Relaxed structures: YH2F

Hydrostatic pressure was applied to YH2F. The atoms and the lattice relaxed at each pressure.

YH2F (P4/mmm), at 1.5 GPa, relaxed in PBEsol (ABINIT):
{"group": "P4/mmm", "cell": {"a": 4.182, "c": 4.276}, "sites": [["F", "1c", 0.5, 0.5, 0], ["H", "2e", 0, 0.5, 0.5], ["Y", "1d", 0.5, 0.5, 0.5]]}

YH2F (P4/mmm), at 3 GPa, relaxed in PBEsol (ABINIT):
{"group": "P4/mmm", "cell": {"a": 4.133, "c": 4.254}, "sites": [["F", "1c", 0.5, 0.5, 0], ["H", "2e", 0, 0.5, 0.5], ["Y", "1d", 0.5, 0.5, 0.5]]}

YH2F (P4/mmm), at 6 GPa, relaxed in PBEsol (ABINIT):
{"group": "P4/mmm", "cell": {"a": 4.049, "c": 4.216}, "sites": [["F", "1c", 0.5, 0.5, 0], ["H", "2e", 0, 0.5, 0.5], ["Y", "1d", 0.5, 0.5, 0.5]]}
